Relaxed point defects in K2SiZn3P4 (Ibam)

Each is one defect in a periodic cell, named by the atoms that it adds and removes. Nearby atoms may have rearranged, and its site needn't be the most stable one. Unless it was free, the lattice is the bulk crystal's, which may come from another functional.

K in place of one P atom (K13P23Si6Zn18, charge +2), relaxed in r2SCAN:
60
Lattice="0 11.0822 0 8.3767 5.5411 -6.9848 -8.3767 5.5411 -6.9848" pbc="T T T"
K 1.23 12.538 -12.853
P -1.398 15.161 -11.862
P 1.567 17.962 -11.923
P -0.945 10.054 -11.842
Zn 0.043 16.648 -10.581
Zn -2.718 8.443 -10.528
Zn -2.698 11.087 -10.543
Zn -2.796 13.681 -10.477
Si -2.714 16.567 -10.508
Si 2.744 16.598 -10.538
Zn 0.058 19.342 -10.517
Zn 2.754 8.475 -10.441
Zn 2.635 11.149 -10.17
Zn 2.857 13.761 -10.152
Si 0.132 11.107 -10.116
Zn -0.084 14.013 -10.081
P -1.462 17.928 -9.178
P -4.257 9.783 -9.139
P -3.983 15.301 -9.101
P 3.976 17.879 -9.144
P 1.536 15.347 -9.005
P -1.299 12.375 -8.904
P 4.344 12.363 -8.947
P 1.252 9.621 -8.83
K -3.963 6.955 -7.201
K 6.516 6.961 -7.198
K -7.061 9.982 -7.198
K -6.831 14.922 -7.197
K 1.294 6.899 -6.905
K -1.469 9.675 -6.917
K 4.064 9.688 -6.909
K -4.055 12.44 -6.948
K 1.474 12.475 -6.861
K 7.04 12.463 -6.94
K -1.336 15.226 -6.879
K 4.259 15.192 -6.934
P 1.55 4.183 -4.874
P -4.276 4.426 -4.851
P -1.587 6.844 -4.888
P 4.059 6.833 -4.915
P -4.48 9.62 -4.888
P -1.296 12.384 -4.855
P 4.411 12.355 -4.883
P 1.23 9.839 -4.846
Zn -0.04 2.903 -3.454
Zn -0.033 5.532 -3.527
Si 2.819 5.516 -3.536
Si -2.875 5.582 -3.491
Zn -0.021 8.193 -3.518
Zn -2.814 8.426 -3.487
Zn 2.806 8.439 -3.537
Zn -2.842 11.055 -3.518
Zn 2.819 13.708 -3.459
Zn -2.889 13.769 -3.528
Si -0.04 11.087 -3.441
Zn 2.819 11.081 -3.448
P 1.561 6.835 -2.178
P -1.628 4.253 -2.124
P -1.296 9.754 -2.081
P 1.234 12.389 -2.049

K in place of one P atom (K13P23Si6Zn18, charge +4), relaxed in r2SCAN:
60
Lattice="0 11.0822 0 8.3767 5.5411 -6.9848 -8.3767 5.5411 -6.9848" pbc="T T T"
K 1.343 12.489 -12.602
P 1.571 17.929 -12.015
P -0.973 10.043 -11.861
P -1.453 15.192 -11.888
Zn 0.032 16.669 -10.668
Zn -2.801 11.105 -10.595
Zn -2.89 13.712 -10.556
Si 2.742 16.602 -10.579
Zn 0.062 19.273 -10.621
Zn 2.788 19.442 -10.574
Si -2.732 16.602 -10.521
Zn -2.827 8.399 -10.437
Zn 3.077 13.893 -10.072
Zn -0.231 14.152 -10.085
Si -0.182 10.851 -10.001
Zn 2.879 10.906 -9.995
P -1.427 17.952 -9.196
P -4.264 9.83 -9.128
P -3.965 15.317 -9.107
P 1.518 15.295 -9.085
P 3.934 17.876 -9.142
P 4.359 12.34 -8.955
P -1.308 12.395 -8.975
P 1.238 9.633 -8.909
K -3.957 6.983 -7.233
K 6.544 6.99 -7.215
K -7.068 9.922 -7.25
K -6.807 14.953 -7.247
K -4.055 12.462 -6.963
K 7.053 12.465 -6.977
K 1.284 6.867 -6.925
K 1.468 12.504 -6.86
K 4.265 15.201 -6.905
K -1.493 9.691 -6.82
K 4.071 9.686 -6.832
K -1.353 15.231 -6.824
P 4.022 6.84 -4.959
P 1.543 4.183 -4.883
P -4.27 4.438 -4.858
P -1.559 6.855 -4.919
P -4.426 9.639 -4.892
P 4.372 12.386 -4.873
P 1.231 9.861 -4.838
P -1.29 12.4 -4.833
Si 2.792 5.529 -3.552
Zn -0.011 5.541 -3.539
Si -2.813 5.59 -3.522
Zn 0.017 8.206 -3.505
Zn -2.694 8.455 -3.547
Zn 2.781 8.451 -3.534
Zn -2.826 11.074 -3.47
Zn -2.844 13.749 -3.472
Zn -0.023 2.904 -3.44
Si -0.027 11.107 -3.41
Zn 2.798 11.096 -3.41
Zn 2.781 13.721 -3.436
P 1.564 6.839 -2.171
P -1.615 4.269 -2.123
P -1.285 9.761 -2.056
P 1.235 12.402 -1.983

K in place of one P atom (K13P23Si6Zn18, charge +3, atomic moments summing to 0.5 μB), relaxed in r2SCAN:
60
Lattice="0 11.0822 0 8.3767 5.5411 -6.9848 -8.3767 5.5411 -6.9848" pbc="T T T"
K 1.243 12.546 -12.757
P 1.572 17.944 -11.963
P -1.423 15.181 -11.872
P -0.948 10.045 -11.845
Zn -2.727 11.095 -10.563
Si 2.748 16.6 -10.559
Zn 0.042 16.662 -10.615
Zn 0.062 19.308 -10.563
Zn -2.765 8.424 -10.492
Zn 2.765 8.419 -10.488
Zn -2.839 13.688 -10.517
Si -2.721 16.586 -10.516
Si 0.036 10.986 -10.062
Zn 2.701 11.054 -10.105
Zn 2.958 13.815 -10.12
Zn -0.177 14.109 -10.053
P -1.444 17.945 -9.184
P -4.252 9.808 -9.138
P -3.971 15.306 -9.11
P 3.962 17.872 -9.139
P 4.34 12.342 -8.958
P 1.538 15.322 -9.043
P -1.285 12.383 -8.941
P 1.259 9.593 -8.844
K -3.964 6.964 -7.215
K 6.527 6.967 -7.209
K -7.059 9.97 -7.232
K -6.819 14.94 -7.218
K -4.053 12.457 -6.954
K 7.05 12.47 -6.955
K 1.291 6.876 -6.901
K -1.483 9.685 -6.88
K 4.073 9.684 -6.881
K 1.473 12.489 -6.86
K 4.261 15.194 -6.925
K -1.346 15.229 -6.845
P 1.546 4.185 -4.876
P -1.576 6.846 -4.901
P 4.048 6.831 -4.937
P -4.455 9.623 -4.891
P 4.392 12.368 -4.881
P -4.288 4.432 -4.849
P 1.226 9.848 -4.845
P -1.3 12.39 -4.844
Zn -0.038 2.901 -3.451
Zn -0.025 5.537 -3.529
Si 2.811 5.524 -3.543
Si -2.854 5.58 -3.51
Zn -0.005 8.196 -3.508
Zn -2.76 8.429 -3.508
Zn 2.797 8.444 -3.547
Zn -2.834 11.056 -3.491
Zn 2.804 13.717 -3.452
Zn -2.876 13.761 -3.501
Si -0.036 11.094 -3.427
Zn 2.808 11.086 -3.434
P 1.568 6.841 -2.177
P -1.626 4.262 -2.124
P -1.291 9.753 -2.067
P 1.235 12.397 -2.024

K in place of one Zn atom (K13P24Si6Zn17, charge -1), loosely relaxed in r2SCAN:
60
Lattice="0 11.0822 0 8.3767 5.5411 -6.9848 -8.3767 5.5411 -6.9848" pbc="T T T"
P -1.246 9.785 -11.929
P 1.247 12.421 -11.933
P -1.575 15.341 -11.91
P 1.536 17.927 -11.947
Zn 0.024 13.971 -10.601
Si 2.795 16.623 -10.58
Zn -0.045 19.22 -10.569
Zn -2.78 8.446 -10.501
Zn 2.759 8.668 -10.535
Zn -2.757 11.057 -10.497
Si 0.102 11.074 -10.546
Zn 2.823 13.496 -10.541
Zn -2.771 13.708 -10.512
Si -2.828 16.603 -10.512
Zn -0.005 16.625 -10.54
P 1.113 9.636 -9.163
P -1.237 12.377 -9.159
P 4.472 12.538 -9.155
P 1.539 15.343 -9.191
P 4.054 17.91 -9.209
P -4.337 9.781 -9.095
P -4.085 15.295 -9.133
P -1.605 17.897 -9.138
K 2.812 11.072 -7.217
K 1.257 6.909 -7.09
K 4.703 8.911 -7.051
K 0.905 13.235 -7.061
K 4.335 15.263 -7.103
K 7.16 6.767 -7.044
K -4.355 6.972 -6.961
K -7.095 9.703 -7.001
K -1.498 9.678 -7.031
K -4.081 12.462 -7.002
K 7.095 12.49 -7.031
K -6.803 15.197 -6.953
K -1.572 15.395 -7.034
P -4.332 9.782 -4.967
P -4.049 4.218 -4.95
P 1.542 4.294 -4.885
P -1.547 6.839 -4.947
P 4.038 6.789 -4.901
P 1.249 9.752 -4.916
P -1.206 12.372 -4.934
P 4.343 12.418 -4.914
Si -2.905 5.557 -3.562
Zn -2.75 8.484 -3.584
Zn -2.779 11.082 -3.57
Zn 2.793 11.084 -3.558
Zn -2.805 13.743 -3.646
Zn -0.023 2.916 -3.517
Si 2.792 5.543 -3.48
Zn -0.045 5.567 -3.503
Zn -0.008 8.171 -3.52
Zn 2.79 8.41 -3.537
Si 0.043 11.104 -3.534
Zn 2.792 13.757 -3.53
P -1.572 4.249 -2.171
P -1.185 9.803 -2.168
P 1.544 6.844 -2.11
P 1.291 12.408 -2.148

Zn in place of one P atom (K12P23Si6Zn19, charge +3), relaxed in r2SCAN:
60
Lattice="0 11.0822 0 8.3767 5.5411 -6.9848 -8.3767 5.5411 -6.9848" pbc="T T T"
P 1.563 17.925 -11.976
P -1.119 9.905 -11.906
P -1.5 15.267 -11.918
Zn 1.271 12.426 -11.767
Zn -2.828 11.103 -10.595
Zn -2.881 13.74 -10.561
Si 2.777 16.61 -10.567
Zn 0.02 16.669 -10.589
Zn 0.038 19.26 -10.585
Zn 2.797 19.451 -10.553
Zn -2.802 8.425 -10.472
Si -2.754 16.619 -10.478
Zn 2.966 13.809 -10.394
Zn 2.849 10.985 -10.286
Zn -0.133 14.099 -10.335
Si -0.152 10.902 -10.197
P -4.271 9.817 -9.115
P -1.271 12.415 -9.072
P 4.315 12.366 -9.076
P -3.985 15.323 -9.08
P 1.548 15.26 -9.139
P 3.958 17.884 -9.106
P -1.467 17.957 -9.14
P 1.269 9.721 -9.016
K -4.15 6.975 -7.103
K 6.727 6.977 -7.111
K -7.058 9.777 -7.107
K -6.842 15.107 -7.134
K -4.079 12.489 -6.997
K 7.069 12.47 -7.006
K 4.253 15.205 -6.972
K 1.289 6.891 -6.943
K -1.482 9.689 -6.9
K 4.074 9.682 -6.92
K 1.479 12.496 -6.893
K -1.311 15.237 -6.914
P 1.546 4.199 -4.866
P -4.149 4.32 -4.912
P -1.536 6.85 -4.92
P 4.006 6.851 -4.948
P -4.333 9.749 -4.936
P 4.373 12.378 -4.871
P 1.241 9.835 -4.842
P -1.274 12.407 -4.833
Zn -0.003 5.541 -3.495
Si 2.788 5.539 -3.518
Si -2.797 5.566 -3.549
Zn 0.019 8.192 -3.484
Zn 2.783 8.446 -3.491
Zn -2.717 8.455 -3.546
Zn -2.831 13.746 -3.464
Zn -0.007 2.906 -3.429
Zn -2.798 11.089 -3.448
Si -0.018 11.098 -3.429
Zn 2.8 11.092 -3.422
Zn 2.784 13.722 -3.439
P -1.614 4.274 -2.106
P 1.56 6.833 -2.113
P -1.271 9.759 -2.063
P 1.237 12.396 -2.003

Zn in place of one P atom (K12P23Si6Zn19, charge -1), relaxed in r2SCAN:
60
Lattice="0 11.0822 0 8.3767 5.5411 -6.9848 -8.3767 5.5411 -6.9848" pbc="T T T"
P -1.365 9.612 -11.907
Zn 1.217 12.517 -11.935
P -1.717 15.469 -11.928
P 1.561 17.941 -11.865
Zn -0.142 14.084 -10.79
Si 0.042 10.92 -10.631
Zn 2.935 13.665 -10.616
Zn -2.864 8.411 -10.464
Zn -2.741 11.082 -10.51
Zn 2.752 11.151 -10.503
Zn -2.81 13.755 -10.507
Zn -0.042 16.636 -10.526
Si 2.816 16.606 -10.51
Zn 2.797 8.448 -10.406
Si -2.884 16.672 -10.442
Zn -0.028 19.24 -10.441
P -1.116 12.402 -9.257
P 1.536 15.231 -9.251
P -4.314 9.827 -9.05
P -1.569 17.903 -9.052
P 4.042 17.882 -9.067
P 1.241 9.695 -9.033
P 4.459 12.401 -8.991
P -4.047 15.299 -9.036
K 1.5 12.487 -7.095
K 1.303 6.891 -7.006
K -1.44 9.733 -7.022
K 4.037 9.707 -7.009
K -7.047 9.764 -6.974
K -4.053 12.504 -6.968
K 7.087 12.494 -6.966
K -1.284 15.211 -6.992
K 4.257 15.192 -6.997
K -4.196 6.974 -6.936
K 6.8 6.953 -6.946
K -6.901 15.164 -6.917
P -1.546 6.832 -4.861
P 4.03 6.846 -4.893
P -4.221 9.845 -4.905
P 1.24 9.782 -4.867
P -1.18 12.407 -4.854
P -4.031 4.239 -4.833
P 1.543 4.254 -4.848
P 4.182 12.402 -4.824
Zn -0.002 5.546 -3.476
Si 2.806 5.555 -3.474
Zn 0.001 8.187 -3.492
Zn 2.79 8.441 -3.49
Zn -2.746 11.1 -3.468
Zn -2.786 13.724 -3.475
Zn 0.015 2.897 -3.429
Si -2.778 5.54 -3.423
Zn -2.753 8.441 -3.444
Si 0.023 11.088 -3.444
Zn 2.749 11.069 -3.409
Zn 2.747 13.753 -3.405
P -1.529 4.212 -2.056
P 1.554 6.851 -2.084
P -1.209 9.784 -2.06
P 1.243 12.377 -1.987

Zn in place of one K atom (K11P24Si6Zn19, charge +1), relaxed in r2SCAN:
60
Lattice="0 11.0822 0 8.3767 5.5411 -6.9848 -8.3767 5.5411 -6.9848" pbc="T T T"
P 1.561 17.822 -12.016
P 1.183 12.333 -11.911
P -1.634 15.294 -11.884
P -1.365 9.78 -11.835
Zn 2.82 8.403 -10.582
Zn 2.707 13.703 -10.558
Zn -0.03 16.563 -10.585
Zn -0.052 19.227 -10.583
Si -0.025 11.041 -10.488
Zn 2.752 11.057 -10.514
Zn -0.042 13.94 -10.537
Si -2.825 16.606 -10.468
Si 2.755 16.594 -10.512
Zn -2.837 8.416 -10.381
Zn -2.831 11.093 -10.363
Zn -2.792 13.727 -10.416
P 1.238 9.667 -9.164
P 4.286 12.411 -9.151
P 4.022 17.897 -9.167
P -1.206 12.35 -9.052
P 1.518 15.303 -9.135
P -1.511 17.888 -9.116
P -4.044 15.332 -9.028
P -4.466 9.803 -8.947
K 1.341 6.914 -6.991
K -4.447 6.96 -6.994
K 6.973 7.072 -6.988
K -1.444 9.618 -6.996
K 4.045 9.665 -6.989
Zn -5.938 10.819 -6.988
K 7.036 12.334 -6.984
K 1.513 12.455 -6.994
K -3.67 12.818 -6.99
K -6.97 15.217 -6.988
K 4.303 15.243 -6.993
K -1.199 15.327 -6.996
P -4.048 4.255 -4.952
P -4.473 9.812 -5.048
P -1.51 6.805 -4.857
P -1.2 12.359 -4.927
P 1.51 4.223 -4.843
P 4.013 6.821 -4.814
P 1.239 9.665 -4.822
P 4.291 12.411 -4.831
Zn -2.837 8.41 -3.595
Zn -2.828 11.093 -3.635
Zn -2.79 13.729 -3.557
Si -2.83 5.522 -3.511
Si 2.751 5.509 -3.467
Si -0.017 11.041 -3.496
Zn 2.76 11.055 -3.472
Zn -0.036 2.859 -3.435
Zn -0.03 5.482 -3.383
Zn -0.051 8.151 -3.392
Zn 2.822 8.411 -3.4
Zn 2.716 13.705 -3.428
P -1.365 9.786 -2.15
P -1.638 4.213 -2.092
P 1.193 12.324 -2.075
P 1.567 6.733 -1.95

Si in place of one Zn atom (K32P64Si17Zn47, charge +2), relaxed in r2SCAN:
160
Lattice="-11.169 11.0822 0 11.169 11.0822 0 0 11.0822 -13.9695" pbc="T T T"
P 4.043 15.299 -11.915
P -3.935 17.832 -11.862
P 7.126 17.924 -11.879
P 1.54 17.953 -11.93
P -1.245 20.888 -11.887
P 4.344 20.855 -11.862
P 9.972 20.873 -11.903
P -4.321 23.463 -11.878
P 1.242 23.472 -11.895
P 6.791 23.473 -11.921
P -1.55 26.411 -11.885
P 4.039 26.415 -11.889
P 1.556 29.011 -11.883
P 1.177 12.533 -11.796
P -1.413 15.226 -11.782
P -6.871 20.904 -11.85
Zn 8.348 22.134 -10.675
Si 2.77 16.609 -10.591
Si 0.008 11.047 -10.48
Zn -2.943 13.697 -10.488
Zn 2.959 13.702 -10.476
Zn -5.651 13.987 -10.476
Si 0.006 13.971 -10.48
Zn 5.662 13.98 -10.497
Si -8.372 16.622 -10.481
Zn -5.57 16.619 -10.503
Zn 5.582 16.618 -10.477
Zn 0.008 16.803 -10.493
Zn -5.576 19.259 -10.457
Zn 5.595 19.27 -10.507
Zn 0.009 19.363 -10.493
Zn -8.375 19.493 -10.484
Zn -2.773 19.517 -10.504
Zn 2.788 19.523 -10.459
Zn 8.392 19.496 -10.487
Si -5.558 22.168 -10.486
Zn -2.774 22.178 -10.456
Si 0.005 22.189 -10.483
Zn 2.783 22.178 -10.497
Si 5.572 22.174 -10.478
Zn -2.758 24.819 -10.463
Zn 2.769 24.816 -10.499
Zn 0.004 25.066 -10.487
Si -2.788 27.706 -10.488
Zn 0.003 27.691 -10.49
Zn 0.006 30.317 -10.482
Si -2.752 16.601 -10.377
Zn 2.837 11.052 -10.297
P -1.162 12.531 -9.165
P 1.43 15.232 -9.192
P 1.216 9.788 -9.063
P -4.034 15.297 -9.055
P 7.137 15.335 -9.081
P 3.955 17.839 -9.106
P -7.113 17.917 -9.09
P 9.625 17.928 -9.086
P -4.334 20.848 -9.1
P 1.25 20.885 -9.079
P 6.888 20.911 -9.115
P -1.229 23.474 -9.07
P 4.336 23.469 -9.085
P 1.555 26.412 -9.086
P 4.391 12.388 -9.045
P -1.519 17.948 -9.045
K 6.891 18.017 -6.95
K 4.091 20.774 -6.958
K -1.293 26.309 -6.956
K 1.303 6.923 -6.942
K -1.501 9.662 -6.914
K 4.118 9.662 -6.918
K -4.118 12.49 -6.92
K 1.521 12.471 -6.875
K -6.905 15.227 -6.942
K 4.317 15.222 -6.926
K -1.323 15.254 -6.857
K -4.288 18.028 -6.929
K 1.292 18.042 -6.928
K -1.481 20.788 -6.938
K -4.063 23.56 -6.934
K 1.492 23.57 -6.947
P -1.553 6.837 -4.89
P -4.342 9.78 -4.898
P 1.245 9.778 -4.899
P -6.831 12.38 -4.891
P -1.244 12.381 -4.91
P 4.349 12.382 -4.898
P -9.629 15.318 -4.881
P -4.041 15.327 -4.893
P 1.554 15.328 -4.91
P 7.139 15.325 -4.889
P -7.135 17.924 -4.898
P -1.55 17.935 -4.885
P 4.039 17.931 -4.901
P -4.333 20.864 -4.888
P 1.245 20.869 -4.882
P -1.235 23.47 -4.875
Zn -0.001 2.899 -3.476
Si -2.796 5.545 -3.49
Zn -0.005 5.545 -3.499
Zn -0.006 8.189 -3.508
Zn -2.795 8.438 -3.5
Zn 2.791 8.439 -3.508
Zn -8.371 11.083 -3.495
Si -5.581 11.082 -3.5
Zn -2.789 11.081 -3.512
Si 0.002 11.083 -3.509
Zn 2.796 11.085 -3.509
Si 5.588 11.082 -3.499
Zn -8.372 13.727 -3.499
Zn -2.786 13.728 -3.512
Zn 2.802 13.732 -3.513
Zn 8.379 13.73 -3.497
Zn -5.58 13.977 -3.505
Zn 0.008 13.978 -3.518
Zn 5.59 13.979 -3.505
Si -8.377 16.624 -3.501
Zn -5.587 16.628 -3.507
Si -2.793 16.626 -3.497
Zn 0 16.625 -3.506
Si 2.796 16.626 -3.51
Zn 5.583 16.628 -3.508
Zn -5.588 19.269 -3.506
Zn 0.003 19.27 -3.489
Zn 5.581 19.27 -3.506
Zn -2.791 19.522 -3.486
Zn 2.795 19.521 -3.499
Zn -2.786 22.165 -3.498
Si 0.005 22.165 -3.484
P -1.553 4.247 -2.09
P -4.042 6.849 -2.105
P 1.549 6.851 -2.115
P -6.822 9.779 -2.104
P -1.242 9.787 -2.115
P 4.337 9.783 -2.113
P -9.914 12.383 -2.09
P -4.329 12.382 -2.115
P 1.246 12.39 -2.123
P 6.829 12.383 -2.106
P -7.123 15.326 -2.112
P -1.541 15.317 -2.119
P 4.037 15.324 -2.117
P -4.04 17.925 -2.106
P 1.554 17.918 -2.111
P -1.241 20.862 -2.095
K 1.329 4.173 -0.141
K -6.883 6.932 -0.051
K 4.298 6.949 -0.073
K -1.285 6.96 -0.074
K -9.658 9.662 -0.082
K 1.49 9.705 -0.061
K 7.055 9.667 -0.074
K -7.04 12.489 -0.076
K -1.484 12.488 -0.052
K 4.069 12.48 -0.062
K 9.66 12.47 -0.122
K -4.263 15.226 -0.058
K 6.859 15.218 -0.079
K -1.3 17.999 -0.056
K -4.087 9.69 -0.044
K 1.301 15.227 -0.047

P in place of one Si atom (K32P65Si15Zn48, charge +1), relaxed in r2SCAN:
160
Lattice="-11.169 11.0822 0 11.169 11.0822 0 0 11.0822 -13.9695" pbc="T T T"
K 4.285 18.01 -13.959
K -4.283 26.317 -13.964
P -1.541 15.332 -11.891
P -4.035 17.913 -11.881
P 1.552 17.923 -11.87
P 7.152 17.956 -11.85
P -6.805 20.876 -11.898
P -1.242 20.865 -11.88
P 4.33 20.859 -11.866
P -4.335 23.471 -11.867
P 1.237 23.461 -11.88
P 6.796 23.452 -11.904
P -1.555 26.404 -11.87
P 4.031 26.414 -11.88
P 1.538 28.995 -11.892
P 1.204 12.337 -11.8
P 4.015 15.293 -11.85
P 9.964 20.906 -11.803
Zn -2.805 13.723 -10.569
Zn -8.369 19.518 -10.564
P -0.001 11.08 -10.476
Zn -5.602 13.974 -10.493
Zn -0.002 14.05 -10.475
Zn 5.599 13.976 -10.462
Zn -5.584 16.621 -10.497
Si -2.789 16.621 -10.483
Si 2.788 16.622 -10.472
Zn 5.586 16.624 -10.458
Si 8.379 16.625 -10.473
Zn -0.001 16.656 -10.477
Zn -5.57 19.27 -10.492
Zn -0.001 19.282 -10.48
Zn 5.568 19.273 -10.461
Zn -2.786 19.517 -10.495
Zn 2.784 19.519 -10.459
Zn -8.297 22.164 -10.473
Si -5.564 22.164 -10.476
Zn -2.784 22.163 -10.478
Si -0.001 22.162 -10.478
Zn 2.779 22.165 -10.476
Si 5.561 22.165 -10.477
Zn 8.291 22.16 -10.491
Zn -2.787 24.81 -10.46
Zn 2.783 24.81 -10.496
Zn -0.002 25.045 -10.479
Zn -0.002 27.67 -10.479
Si 2.786 27.707 -10.482
Zn -0.002 30.276 -10.476
Zn 2.8 13.727 -10.389
Zn 8.367 19.52 -10.389
P -1.211 12.335 -9.155
P 1.206 9.826 -9.149
P 4.367 12.371 -9.054
P -4.014 15.29 -9.106
P 1.541 15.334 -9.061
P 7.136 15.332 -9.074
P -1.552 17.923 -9.086
P 4.034 17.915 -9.075
P 9.628 17.913 -9.063
P -7.154 17.953 -9.105
P -4.333 20.856 -9.087
P 1.238 20.866 -9.075
P 6.804 20.878 -9.055
P -1.239 23.461 -9.077
P 4.333 23.473 -9.087
P 1.551 26.404 -9.085
K 1.298 6.917 -6.957
K -1.504 9.677 -6.958
K 4.123 9.68 -6.96
K -4.117 12.482 -6.958
K 1.508 12.488 -6.958
K -6.885 15.236 -6.996
K -1.301 15.249 -6.96
K 4.292 15.232 -6.965
K -4.283 18.01 -6.993
K 1.308 18.03 -6.974
K 6.881 18.016 -6.968
K -1.488 20.769 -6.985
K 4.077 20.766 -6.976
K -4.08 23.561 -6.974
K 1.487 23.559 -6.981
K -1.305 26.295 -6.973
P -1.553 6.838 -4.894
P -4.343 9.778 -4.892
P 1.244 9.78 -4.906
P -6.831 12.381 -4.885
P -1.242 12.385 -4.908
P 4.347 12.384 -4.895
P -9.622 15.317 -4.883
P -4.041 15.325 -4.893
P 1.548 15.327 -4.892
P 7.131 15.322 -4.889
P -7.135 17.92 -4.895
P -1.552 17.928 -4.886
P 4.033 17.924 -4.89
P -4.335 20.862 -4.884
P 1.242 20.868 -4.877
P -1.239 23.46 -4.879
Zn -0.002 2.896 -3.481
Zn -0.005 5.542 -3.494
Si 2.793 5.54 -3.493
Zn -0.002 8.187 -3.505
Zn -2.791 8.437 -3.49
Zn 2.793 8.439 -3.501
Zn -8.373 11.082 -3.482
Si -5.582 11.079 -3.493
Zn -2.786 11.081 -3.505
Si 0.003 11.084 -3.51
Zn 2.795 11.083 -3.505
Si 5.587 11.084 -3.493
Zn 8.382 11.08 -3.484
Zn -8.375 13.726 -3.487
Zn -2.79 13.726 -3.505
Zn 2.796 13.728 -3.498
Zn 8.377 13.727 -3.495
Zn -5.586 13.98 -3.49
Zn 0 13.979 -3.5
Zn 5.583 13.979 -3.491
Zn -5.589 16.623 -3.493
Si -2.797 16.623 -3.494
Zn -0.002 16.624 -3.493
Si 2.791 16.623 -3.492
Zn 5.581 16.623 -3.493
Si 8.374 16.623 -3.493
Zn -5.586 19.265 -3.497
Zn -0.001 19.268 -3.486
Zn 5.583 19.266 -3.496
Zn -2.791 19.52 -3.482
Zn 2.795 19.519 -3.489
Si 0.002 22.165 -3.475
P -1.552 4.244 -2.093
P -4.036 6.842 -2.097
P 1.549 6.848 -2.102
P -6.821 9.78 -2.093
P -1.236 9.787 -2.106
P 4.338 9.782 -2.102
P -9.922 12.385 -2.08
P -4.332 12.382 -2.103
P 1.244 12.38 -2.109
P 6.828 12.383 -2.095
P -7.132 15.325 -2.091
P -1.551 15.318 -2.101
P 4.035 15.322 -2.095
P -4.039 17.921 -2.094
P 1.55 17.921 -2.093
P -1.241 20.863 -2.079
K 1.3 4.165 -0.026
K -6.876 6.932 -0.019
K -1.304 6.949 -0.013
K -9.66 9.678 -0.027
K -4.08 9.683 -0.01
K 1.49 9.687 -0.004
K 7.05 9.68 -0.029
K -7.046 12.484 -0.027
K -1.488 12.475 -0.001
K 4.077 12.48 -0.011
K 9.666 12.488 -0.028
K 1.308 15.216 -0.013
K 6.88 15.228 -0.019
K -1.299 17.996 -0.026
